Relaxed structures from a DFT study of a Si dangling bond (backed by three O) near the interface of SiO2 on Si(001) (model 4)

They can include metastable forms and reference structures, such as a clean host or a free molecule. Learned potentials proposed many of the starting structures, and made any amorphous part.

A periodic cell (H5O109Si165, charge -1), relaxed in r2SCAN:
279
Lattice="11.5491 0 0 0 11.5491 0 0.6552 -0.0234 34.7783" pbc="T T T"
Si 10.495 0.015 0.223
O 7.767 7.346 0.249
Si 6.171 11.212 0.359
O 9.925 1.503 0.523
Si 6.213 7.725 0.541
Si 1.315 0.005 0.773
Si 1.334 3.955 0.789
O 6.246 1.202 0.89
Si 10.492 4.206 0.925
O 5.553 6.346 1.08
Si 1.496 7.696 1.051
Si 10.651 7.716 1.056
O 9.7 10.754 1.381
O 5.91 3.774 1.659
Si 1.873 1.953 2.015
Si 9.827 2.269 2.008
Si 6.004 9.552 2.021
Si 5.981 2.2 2.166
Si 1.994 5.726 2.226
Si 1.946 9.698 2.155
Si 5.854 5.299 2.292
Si 9.955 5.918 2.348
Si 9.884 9.451 2.363
Si 3.916 1.881 3.331
Si 7.931 1.951 3.443
Si 4.007 9.599 3.351
Si 0.089 1.923 3.529
Si 7.881 5.727 3.478
Si 7.846 9.511 3.515
Si 3.93 5.633 3.578
Si 0.205 9.634 3.731
Si 0.222 5.756 3.76
Si 3.984 7.67 4.792
Si 4.001 11.521 4.755
Si 7.892 11.524 4.787
Si 3.927 3.706 4.883
Si 7.91 3.82 4.879
Si 7.816 7.619 4.892
Si 0.159 0.045 4.966
Si 0.146 3.779 4.984
Si 0.201 7.695 5.045
Si 5.936 11.54 6.143
Si 5.918 3.788 6.179
Si 5.881 7.656 6.212
Si 2.132 11.538 6.243
Si 2.076 3.757 6.316
Si 9.769 3.811 6.309
Si 2.152 7.682 6.307
Si 9.749 7.66 6.27
Si 9.752 11.528 6.258
Si 5.916 9.608 7.543
Si 5.936 1.885 7.57
Si 9.756 1.882 7.645
Si 2.111 5.723 7.624
Si 5.9 5.717 7.559
Si 9.771 5.745 7.634
Si 2.116 9.619 7.636
Si 9.758 9.59 7.609
Si 2.106 1.863 7.673
Si 7.822 5.737 8.942
Si 7.823 9.584 8.942
Si 4.045 1.9 8.992
Si 7.829 1.892 8.984
Si 11.697 1.87 8.99
Si 4.026 5.718 8.985
Si 11.714 5.735 8.965
Si 4.043 9.612 8.99
Si 11.698 9.582 8.962
Si 7.84 3.837 10.328
Si 11.703 3.816 10.338
Si 11.711 7.648 10.33
Si 4.033 7.652 10.331
Si 7.832 7.654 10.311
Si 7.827 11.495 10.31
Si 11.675 11.497 10.339
Si 4.036 3.817 10.373
Si 4.037 11.537 10.356
Si 2.081 3.81 11.699
Si 5.962 3.84 11.742
Si 9.764 3.847 11.693
Si 2.096 7.627 11.683
Si 5.945 7.64 11.719
Si 9.764 7.648 11.671
Si 2.072 11.498 11.662
Si 5.957 11.529 11.724
Si 9.732 11.514 11.682
Si 2.047 1.866 13.019
Si 9.696 1.914 13.026
Si 2.097 9.563 13.005
Si 5.92 9.582 13.042
Si 9.764 9.574 13.015
Si 6.015 1.914 13.085
Si 2.096 5.719 13.093
Si 5.971 5.742 13.146
Si 9.77 5.758 13.097
Si 4.027 1.809 14.29
Si 11.616 1.888 14.331
Si 11.717 9.589 14.332
Si 3.992 9.507 14.395
Si 7.846 9.612 14.372
Si 4.022 5.692 14.481
Si 11.703 5.771 14.455
Si 7.893 2.003 14.572
Si 7.894 5.774 14.557
Si 3.976 3.659 15.694
Si 11.605 3.783 15.722
Si 4.051 11.455 15.673
Si 7.927 11.508 15.744
Si 11.697 11.514 15.669
Si 3.982 7.628 15.835
Si 11.707 7.745 15.786
Si 7.831 7.773 15.821
Si 7.994 3.941 16.098
Si 2.103 0.282 16.901
Si 2.01 3.363 16.865
Si 5.986 0.049 17.017
Si 9.776 8.137 17.091
Si 9.845 11.257 17.085
O 6.775 4.008 17.227
Si 5.913 7.61 17.183
Si 2.043 7.713 17.191
O 2.032 1.828 17.439
Si 5.421 3.114 17.448
Si 9.967 3.962 17.421
O 5.955 1.588 17.521
O 9.834 9.697 17.618
H 5.955 6.266 17.812
O 1.948 4.331 18.158
O 2.148 10.887 18.208
O 6.078 10.648 18.347
O 9.922 0.711 18.374
O 9.746 7.198 18.425
Si 1.857 5.878 18.606
O 4.588 3.292 18.823
Si 2.437 9.42 18.824
Si 5.596 9.188 18.883
Si 9.874 2.221 19.003
Si 10.359 5.789 18.977
O 4.008 9.254 19.18
O 0.391 6.015 19.298
O 3.128 6.086 19.566
O 8.471 2.39 19.795
O 11.079 2.475 20.067
O 1.642 9.437 20.23
O 6.342 8.819 20.281
H 10.177 9.576 20.311
Si 4.553 2.763 20.381
O 9.651 5.524 20.412
O 6.052 2.254 20.667
O 5.437 6.381 20.696
O 0.908 0.421 20.777
O 3.589 1.573 20.858
Si 3.982 5.702 20.87
Si 7.553 2.416 21.125
O 4.167 4.131 21.169
Si 6.332 7.573 21.323
Si 11.745 1.743 21.359
Si 1.412 10.555 21.41
O 7.834 7.063 21.531
Si 9.299 6.426 21.721
Si 10.364 9.24 21.724
O 7.685 3.82 21.938
O 10.369 7.618 21.918
O 3.137 6.341 22.075
O 8.028 1.268 22.167
O 1.033 2.831 22.229
O 2.738 10.921 22.231
O 11.757 9.872 22.285
Si 3.824 0.679 22.357
O 10.621 1.156 22.357
O 9.087 9.846 22.536
O 5.692 7.961 22.754
O 9.318 5.476 23.044
Si 9.284 1.386 23.195
Si 8.421 4.157 23.338
O 3.039 1.719 23.452
Si 1.956 2.885 23.587
Si 2.864 5.956 23.607
O 9.293 2.883 23.828
O 2.588 4.379 23.783
O 1.566 6.835 24.044
Si 8.745 10.249 24.057
O 9.18 0.245 24.33
Si 5.392 7.541 24.28
O 7.166 10.146 24.341
O 4.205 6.443 24.412
O 7.334 4.446 24.504
O 1.039 2.663 24.936
O 6.754 6.943 24.956
O 9.557 9.224 24.998
O 5.037 8.866 25.144
Si 0.922 7.055 25.495
Si 7.24 5.571 25.646
Si 6.115 10.012 25.552
O 11.169 6.104 25.725
O 11.974 8.575 25.819
O 5.202 2.428 25.928
O 5.309 11.369 25.871
H 5.461 3.304 26.234
Si 10.478 9.041 26.3
O 8.651 5.677 26.409
Si 0.933 2.318 26.498
O 2.103 6.565 26.492
Si 5.497 1.122 26.809
O 11.264 1.293 26.782
O 6.136 5.132 26.771
Si 10.06 6.254 26.905
O 6.99 9.556 26.867
O 2.28 1.594 27.014
O 10.41 10.398 27.137
O 9.9 7.836 27.231
O 7.008 1.073 27.388
O 0.711 3.628 27.43
Si 10.656 0.257 27.854
O 2.688 10.696 27.926
Si 2.596 6.595 28.016
O 4.527 1.026 28.129
Si 5.727 5.931 28.13
O 4.134 6.126 28.148
Si 2.939 0.736 28.195
O 10.583 5.471 28.223
O 6.564 7.313 28.238
Si 6.441 8.931 28.249
O 4.865 9.251 28.232
O 9.34 0.938 28.478
O 2.46 8.12 28.516
Si 11.919 4.641 28.636
Si 7.819 1.354 28.741
Si 3.35 9.444 28.693
O 1.637 5.63 28.883
O 7.645 2.923 29.115
O 11.627 11.458 29.097
O 6.185 5.093 29.421
O 7.222 9.541 29.528
O 2.298 1.103 29.66
O 7.247 0.545 30.017
O 11.65 3.907 30.041
Si 6.745 3.769 30.145
Si 0.943 0.464 30.331
O 3.429 9.755 30.262
O 5.453 2.963 30.715
H 7.045 6.896 30.721
Si 7.3 10.643 30.721
O 11.6 1.545 31.128
Si 11.653 3.127 31.449
O 7.659 4.23 31.401
O 1.316 10.809 31.359
O 6.891 7.477 31.471
Si 2.536 9.773 31.59
O 8.669 10.584 31.602
O 6.03 10.525 31.712
O 2.008 8.292 32.003
Si 5.005 2.611 32.238
O 4.355 7.107 32.221
O 4.516 1.087 32.324
O 1.435 3.309 32.329
O 10.431 3.634 32.369
Si 5.908 7.015 32.662
O 3.584 10.238 32.726
Si 4.932 11.123 32.731
O 3.901 3.654 32.767
O 2.195 5.726 32.79
Si 2.867 7.194 32.846
Si 7.179 4.21 32.961
Si 9.21 10.314 33.108
O 6.306 2.863 33.184
Si 2.448 4.173 33.232
O 6.242 5.51 33.163
O 9.538 8.731 33.151
O 10.054 6.117 33.268
O 10.595 11.081 33.529
Si 10.008 4.519 33.667
O 6.147 8.041 33.898
O 8.439 4.179 33.952
Si 9.781 7.474 34.136
O 8.082 10.799 34.175
O 5.475 11.108 34.245
H 2.734 0.053 34.296
O 2.929 7.67 34.383

A periodic cell (H5O109Si165, charge +1), relaxed in HSE06:
279
Lattice="11.5491 0 0 0 11.5491 0 0.6552 -0.0234 34.7783" pbc="T T T"
Si 10.503 0.01 0.255
O 7.776 7.356 0.287
Si 6.173 11.208 0.38
O 9.941 1.497 0.558
Si 6.222 7.721 0.579
Si 1.329 3.949 0.82
Si 1.318 11.545 0.808
O 6.229 1.191 0.921
Si 10.492 4.199 0.954
O 5.568 6.346 1.125
Si 1.483 7.693 1.093
Si 10.645 7.706 1.103
O 9.714 10.745 1.41
O 5.914 3.768 1.698
Si 1.873 1.949 2.04
Si 9.833 2.262 2.035
Si 6.004 9.552 2.045
Si 5.977 2.195 2.19
Si 1.94 9.693 2.192
Si 5.857 5.29 2.325
Si 1.989 5.719 2.252
Si 9.951 5.905 2.38
Si 9.885 9.449 2.395
Si 3.912 1.883 3.35
Si 4.005 9.598 3.37
Si 7.933 1.945 3.46
Si 7.881 5.717 3.508
Si 7.844 9.512 3.536
Si 0.093 1.92 3.551
Si 3.926 5.629 3.596
Si 0.22 5.747 3.782
Si 0.203 9.63 3.762
Si 3.981 7.668 4.802
Si 3.999 11.52 4.766
Si 7.892 11.523 4.802
Si 3.924 3.703 4.898
Si 7.91 3.811 4.897
Si 7.815 7.617 4.906
Si 0.158 0.045 4.984
Si 0.146 3.773 5.001
Si 0.2 7.687 5.061
Si 5.934 11.54 6.149
Si 5.916 3.785 6.186
Si 5.878 7.654 6.218
Si 2.133 11.536 6.25
Si 2.075 3.753 6.325
Si 9.769 3.805 6.318
Si 2.153 7.678 6.313
Si 9.747 7.656 6.276
Si 9.75 11.526 6.267
Si 5.914 9.607 7.541
Si 5.935 1.883 7.571
Si 9.755 1.879 7.648
Si 2.111 5.72 7.625
Si 5.897 5.715 7.558
Si 9.769 5.742 7.634
Si 2.118 9.617 7.635
Si 9.758 9.587 7.608
Si 2.107 1.859 7.676
Si 7.819 5.737 8.934
Si 7.822 9.583 8.933
Si 4.045 1.897 8.988
Si 7.827 1.891 8.977
Si 11.696 1.867 8.985
Si 4.025 5.714 8.979
Si 11.712 5.734 8.958
Si 4.043 9.609 8.985
Si 11.7 9.58 8.952
Si 7.837 3.837 10.313
Si 11.702 3.814 10.322
Si 4.032 7.648 10.319
Si 11.711 7.649 10.314
Si 7.832 7.654 10.297
Si 4.038 11.535 10.345
Si 7.828 11.494 10.294
Si 11.676 11.493 10.324
Si 4.035 3.815 10.362
Si 9.766 7.654 11.649
Si 2.071 11.497 11.641
Si 2.079 3.808 11.679
Si 5.962 3.838 11.722
Si 9.762 3.848 11.67
Si 2.094 7.625 11.664
Si 5.945 7.638 11.7
Si 5.959 11.526 11.702
Si 9.733 11.511 11.66
Si 2.046 1.864 12.994
Si 9.704 1.912 12.993
Si 2.093 9.564 12.977
Si 5.917 9.58 13.014
Si 9.758 9.577 12.995
Si 6.021 1.91 13.055
Si 2.093 5.716 13.069
Si 5.976 5.74 13.12
Si 9.776 5.762 13.062
Si 4.03 1.802 14.249
Si 11.616 1.89 14.304
Si 7.836 9.61 14.345
Si 11.715 9.598 14.3
Si 4.024 5.692 14.442
Si 11.7 5.767 14.426
Si 3.988 9.51 14.358
Si 7.903 1.99 14.528
Si 7.905 5.783 14.517
Si 3.982 3.656 15.642
Si 4.044 11.456 15.638
Si 11.683 11.519 15.642
Si 11.62 3.78 15.702
Si 11.689 7.748 15.738
Si 7.905 11.505 15.718
Si 3.983 7.629 15.787
Si 7.821 7.773 15.794
Si 8.03 3.933 16.016
Si 2.031 3.372 16.827
Si 2.096 0.305 16.854
Si 5.963 0.055 16.994
Si 9.822 11.236 17.042
O 6.818 3.996 17.148
Si 5.897 7.608 17.15
Si 2.034 7.708 17.123
Si 9.767 8.133 17.051
O 2.049 1.842 17.421
Si 5.461 3.133 17.361
Si 9.968 3.945 17.391
O 5.908 1.588 17.528
O 9.835 9.687 17.597
H 5.934 6.276 17.804
O 2.02 4.345 18.126
O 2.127 10.93 18.196
O 6.033 10.65 18.329
O 9.879 0.681 18.352
O 9.753 7.186 18.383
Si 1.863 5.888 18.561
Si 2.424 9.432 18.716
O 4.734 3.422 18.792
Si 5.558 9.184 18.845
Si 10.358 5.78 18.926
Si 9.828 2.186 18.957
O 0.392 5.986 19.245
O 3.964 9.272 19.171
O 3.097 6.131 19.568
O 8.471 2.348 19.836
O 11.086 2.343 20.027
O 1.565 9.485 20.133
Si 4.623 2.867 20.293
O 6.282 8.806 20.256
H 10.191 9.674 20.34
O 9.668 5.533 20.378
O 3.597 1.619 20.597
O 5.417 6.354 20.728
O 6.012 2.236 20.762
Si 3.942 5.726 20.861
O 4.088 4.131 21.138
O 1.236 0.649 21.211
Si 7.544 2.41 21.15
Si 6.317 7.571 21.304
Si 11.61 1.871 21.45
Si 1.461 10.411 21.418
O 7.832 7.076 21.475
Si 9.293 6.437 21.67
Si 10.341 9.256 21.735
Si 2.853 0.926 21.817
O 7.69 3.819 21.933
O 10.357 7.644 21.875
O 2.92 10.852 22.035
O 3.094 6.344 22.073
O 7.962 1.262 22.218
O 10.544 1.081 22.317
O 0.805 3.013 22.311
O 11.787 9.883 22.289
O 9.123 9.882 22.589
O 5.707 7.974 22.743
O 9.327 5.491 22.994
Si 9.23 1.373 23.222
O 2.836 1.79 23.162
Si 8.444 4.176 23.321
Si 1.822 3.014 23.617
Si 2.859 6.012 23.62
O 9.342 2.893 23.763
O 2.566 4.42 23.799
O 1.563 6.878 24.056
Si 8.763 10.249 24.122
Si 5.424 7.545 24.273
O 9.174 0.259 24.368
O 4.217 6.464 24.385
O 7.189 10.138 24.382
O 7.385 4.436 24.503
O 6.774 6.916 24.919
O 1.059 2.636 24.975
O 9.602 9.236 25.031
O 5.069 8.862 25.141
Si 0.933 7.065 25.529
Si 6.139 9.995 25.605
Si 7.258 5.562 25.65
O 11.18 6.115 25.734
O 5.198 2.398 25.887
O 11.997 8.583 25.851
O 5.34 11.365 25.871
H 5.433 3.278 26.197
O 8.669 5.685 26.4
Si 10.505 9.039 26.35
O 2.124 6.545 26.483
Si 0.934 2.297 26.563
O 6.143 5.12 26.744
Si 5.51 1.122 26.816
O 11.26 1.281 26.792
Si 10.073 6.248 26.923
O 6.999 9.541 26.909
O 2.282 1.563 27.027
O 10.43 10.394 27.172
O 9.922 7.827 27.254
O 7.014 1.115 27.393
O 0.72 3.62 27.451
Si 10.661 0.255 27.89
O 2.726 10.681 27.934
Si 2.618 6.579 28.015
O 4.533 1.037 28.119
Si 5.738 5.903 28.124
O 4.146 6.096 28.124
Si 2.955 0.716 28.218
O 10.593 5.453 28.225
O 6.572 7.282 28.206
Si 6.456 8.894 28.296
O 4.887 9.233 28.267
O 9.338 0.932 28.477
O 2.482 8.105 28.491
Si 11.929 4.638 28.663
Si 3.368 9.424 28.715
Si 7.821 1.341 28.766
O 1.645 5.628 28.874
O 11.643 11.477 29.116
O 7.669 2.894 29.18
O 6.183 5.035 29.381
O 7.246 9.491 29.564
O 2.317 1.088 29.672
O 7.249 0.488 30
O 11.667 3.91 30.061
Si 6.743 3.758 30.172
O 3.412 9.724 30.277
Si 0.96 0.466 30.36
O 5.454 2.96 30.744
Si 7.311 10.609 30.748
H 7.327 6.758 31.003
O 11.628 1.559 31.143
O 7.639 4.279 31.414
O 1.322 10.803 31.371
Si 11.674 3.137 31.477
O 6.855 7.438 31.483
Si 2.535 9.762 31.615
O 8.67 10.575 31.636
O 6.029 10.508 31.718
O 2.01 8.287 32.035
O 4.541 1.081 32.343
Si 5.017 2.606 32.269
O 1.455 3.319 32.347
O 4.357 7.122 32.277
O 10.453 3.653 32.385
Si 5.905 7.008 32.712
O 3.586 10.249 32.733
Si 4.944 11.116 32.746
O 3.913 3.635 32.815
O 2.218 5.721 32.827
Si 2.866 7.196 32.89
Si 7.184 4.216 32.984
Si 9.218 10.314 33.145
O 6.328 2.861 33.192
O 6.248 5.508 33.211
O 9.549 8.732 33.188
Si 2.463 4.17 33.267
O 10.06 6.122 33.303
O 10.602 11.08 33.561
Si 10.019 4.524 33.689
O 6.147 8.033 33.945
O 8.453 4.174 33.955
Si 9.787 7.477 34.173
O 8.092 10.801 34.208
H 2.749 0.022 34.339
O 5.489 11.091 34.254
O 2.898 7.678 34.421

A periodic cell (H5O109Si165, net moment 1 μB), relaxed in HSE06:
279
Lattice="11.5491 0 0 0 11.5491 0 0.6552 -0.0234 34.7783" pbc="T T T"
Si 10.498 0.009 0.253
O 7.782 7.351 0.292
Si 6.167 11.207 0.376
O 9.937 1.495 0.561
Si 6.227 7.716 0.576
Si 1.324 3.949 0.814
Si 1.314 11.544 0.81
O 6.226 1.188 0.923
Si 10.487 4.198 0.951
O 5.57 6.34 1.117
Si 1.485 7.695 1.093
Si 10.648 7.707 1.105
O 9.71 10.741 1.408
O 5.913 3.766 1.7
Si 1.869 1.95 2.039
Si 9.831 2.263 2.037
Si 6.002 9.549 2.042
Si 5.975 2.193 2.192
Si 1.987 5.718 2.249
Si 1.937 9.694 2.196
Si 5.856 5.29 2.323
Si 9.95 5.904 2.379
Si 9.884 9.449 2.397
Si 3.909 1.883 3.351
Si 4.005 9.597 3.372
Si 7.93 1.945 3.463
Si 7.88 5.718 3.509
Si 7.841 9.512 3.537
Si 0.091 1.921 3.553
Si 3.924 5.63 3.594
Si 0.22 5.748 3.782
Si 0.201 9.631 3.766
Si 3.979 7.667 4.805
Si 3.998 11.52 4.769
Si 7.891 11.522 4.806
Si 3.923 3.704 4.899
Si 7.909 3.812 4.899
Si 7.813 7.617 4.908
Si 0.157 0.046 4.988
Si 0.146 3.775 5.004
Si 0.197 7.687 5.064
Si 5.915 3.785 6.189
Si 5.876 7.654 6.221
Si 5.933 11.54 6.154
Si 2.076 3.754 6.329
Si 9.768 3.806 6.321
Si 2.151 7.678 6.317
Si 9.745 7.656 6.28
Si 2.132 11.536 6.255
Si 9.749 11.527 6.272
Si 5.912 9.607 7.546
Si 5.934 1.884 7.577
Si 2.111 5.72 7.63
Si 5.896 5.715 7.563
Si 9.768 5.742 7.639
Si 2.116 9.616 7.641
Si 9.756 9.587 7.614
Si 2.107 1.86 7.681
Si 9.754 1.88 7.654
Si 7.818 5.737 8.939
Si 7.82 9.582 8.94
Si 4.045 1.898 8.995
Si 7.827 1.892 8.985
Si 11.697 1.868 8.991
Si 4.024 5.715 8.986
Si 11.712 5.733 8.963
Si 4.041 9.61 8.992
Si 11.698 9.58 8.961
Si 7.837 3.839 10.321
Si 11.703 3.815 10.33
Si 4.032 7.649 10.327
Si 11.711 7.646 10.322
Si 7.83 7.653 10.304
Si 7.826 11.494 10.302
Si 11.675 11.495 10.333
Si 4.035 3.816 10.37
Si 4.036 11.535 10.352
Si 2.079 3.81 11.689
Si 5.962 3.84 11.731
Si 9.762 3.848 11.678
Si 2.094 7.624 11.674
Si 5.944 7.638 11.708
Si 9.764 7.648 11.657
Si 2.071 11.497 11.651
Si 5.957 11.527 11.712
Si 9.731 11.513 11.669
Si 2.044 1.866 13.004
Si 9.697 1.914 13.004
Si 2.096 9.563 12.987
Si 5.918 9.58 13.023
Si 9.765 9.574 12.997
Si 6.019 1.912 13.065
Si 2.094 5.717 13.082
Si 5.973 5.741 13.131
Si 9.773 5.758 13.077
Si 4.029 1.805 14.261
Si 11.612 1.891 14.312
Si 7.845 9.611 14.345
Si 11.717 9.594 14.309
Si 11.7 5.77 14.439
Si 3.991 9.504 14.37
Si 7.896 1.999 14.545
Si 4.023 5.69 14.46
Si 7.899 5.778 14.531
Si 4.05 11.454 15.642
Si 11.689 11.518 15.646
Si 3.973 3.653 15.662
Si 11.599 3.781 15.709
Si 7.926 11.505 15.716
Si 3.984 7.627 15.807
Si 7.832 7.777 15.793
Si 11.705 7.751 15.757
Si 8.002 3.939 16.056
Si 2.011 3.361 16.833
Si 2.101 0.288 16.863
Si 5.984 0.045 16.984
Si 9.776 8.143 17.058
Si 9.836 11.255 17.061
O 6.778 4.005 17.176
Si 5.915 7.61 17.151
Si 2.043 7.711 17.156
O 2.039 1.829 17.409
Si 5.435 3.11 17.399
Si 9.955 3.954 17.403
O 5.949 1.583 17.489
O 9.835 9.698 17.593
H 5.962 6.27 17.787
O 1.982 4.335 18.123
O 2.143 10.89 18.169
O 6.073 10.646 18.316
O 9.898 0.712 18.35
O 9.748 7.194 18.382
Si 1.853 5.877 18.57
O 4.651 3.304 18.808
Si 5.592 9.186 18.847
Si 2.44 9.424 18.773
Si 10.351 5.788 18.939
Si 9.836 2.213 18.985
O 4.005 9.264 19.143
O 0.384 5.995 19.25
O 3.107 6.101 19.55
O 8.429 2.367 19.781
O 11.025 2.458 20.075
O 1.648 9.456 20.187
Si 4.582 2.806 20.35
O 6.319 8.819 20.256
H 10.16 9.619 20.319
O 9.648 5.542 20.378
O 5.414 6.386 20.693
O 0.914 0.444 20.793
O 3.594 1.598 20.802
O 6.025 2.237 20.75
Si 3.955 5.722 20.852
Si 7.553 2.414 21.132
O 4.138 4.143 21.139
Si 6.32 7.578 21.302
Si 11.697 1.745 21.362
Si 1.392 10.548 21.361
O 7.821 7.065 21.496
Si 9.29 6.436 21.686
Si 10.357 9.251 21.724
O 7.696 3.821 21.925
O 10.351 7.633 21.889
O 3.104 6.343 22.057
Si 3.633 0.772 22.248
O 8.017 1.271 22.18
O 1.001 2.823 22.235
O 2.751 10.936 22.166
O 11.775 9.863 22.261
O 10.604 1.134 22.367
O 9.111 9.865 22.567
O 5.692 7.974 22.735
O 9.32 5.486 23.006
Si 9.272 1.39 23.209
Si 8.433 4.171 23.322
O 3.033 1.766 23.403
Si 1.915 2.924 23.589
Si 2.848 5.981 23.595
O 9.307 2.897 23.806
O 2.562 4.399 23.767
O 1.556 6.854 24.04
Si 8.757 10.258 24.087
O 9.163 0.262 24.349
Si 5.394 7.545 24.26
O 4.198 6.457 24.377
O 7.178 10.14 24.359
O 7.355 4.454 24.491
O 1.056 2.645 24.942
O 6.745 6.933 24.93
O 9.575 9.246 25.026
O 5.046 8.869 25.125
Si 0.925 7.065 25.501
Si 7.245 5.576 25.637
Si 6.127 9.998 25.571
O 11.175 6.115 25.725
O 11.984 8.583 25.828
O 5.214 2.409 25.909
O 5.327 11.366 25.857
H 5.459 3.285 26.221
Si 10.494 9.045 26.326
O 8.656 5.699 26.39
Si 0.933 2.303 26.513
O 2.112 6.564 26.477
Si 5.504 1.113 26.809
O 11.265 1.278 26.769
O 6.145 5.132 26.757
Si 10.065 6.255 26.905
O 6.98 9.54 26.887
O 2.277 1.576 27.017
O 9.918 7.834 27.242
O 10.428 10.392 27.17
O 7.005 1.074 27.397
O 0.706 3.613 27.43
Si 10.66 0.263 27.864
O 2.696 10.684 27.934
Si 2.602 6.582 28.003
O 4.524 1.02 28.113
Si 5.727 5.916 28.123
O 4.134 6.102 28.127
Si 2.941 0.721 28.2
O 10.581 5.454 28.21
O 6.553 7.3 28.239
Si 6.436 8.915 28.275
O 4.867 9.247 28.251
O 9.342 0.954 28.459
O 2.471 8.104 28.503
Si 11.917 4.634 28.633
Si 7.822 1.347 28.75
Si 3.349 9.429 28.705
O 1.634 5.622 28.859
O 7.637 2.906 29.139
O 11.629 11.491 29.108
O 6.177 5.068 29.402
O 7.222 9.52 29.548
O 2.312 1.093 29.663
O 7.276 0.517 30.015
O 11.656 3.911 30.041
Si 6.736 3.764 30.155
Si 0.955 0.473 30.345
O 3.411 9.728 30.271
O 5.444 2.973 30.738
Si 7.308 10.627 30.738
H 7.092 6.867 30.794
O 11.632 1.563 31.145
O 7.651 4.248 31.398
O 1.315 10.808 31.359
Si 11.675 3.146 31.457
O 6.878 7.479 31.499
Si 2.532 9.774 31.604
O 8.664 10.566 31.634
O 6.026 10.536 31.712
O 2.012 8.299 32.039
Si 5.013 2.621 32.265
O 1.458 3.338 32.326
O 4.358 7.122 32.277
O 4.531 1.099 32.35
O 10.46 3.657 32.38
Si 5.912 7.017 32.699
O 3.581 10.264 32.724
Si 4.937 11.132 32.739
O 3.913 3.652 32.818
O 2.213 5.736 32.838
Si 2.869 7.208 32.89
Si 7.191 4.218 32.963
Si 9.213 10.313 33.141
O 6.324 2.871 33.189
O 6.254 5.512 33.181
O 9.55 8.735 33.195
Si 2.458 4.18 33.259
O 10.074 6.125 33.306
O 10.595 11.083 33.56
Si 10.022 4.526 33.681
O 8.454 4.182 33.943
O 6.162 8.033 33.938
Si 9.791 7.477 34.174
O 8.087 10.802 34.206
O 5.483 11.097 34.249
H 2.745 0.017 34.341
O 2.905 7.691 34.423
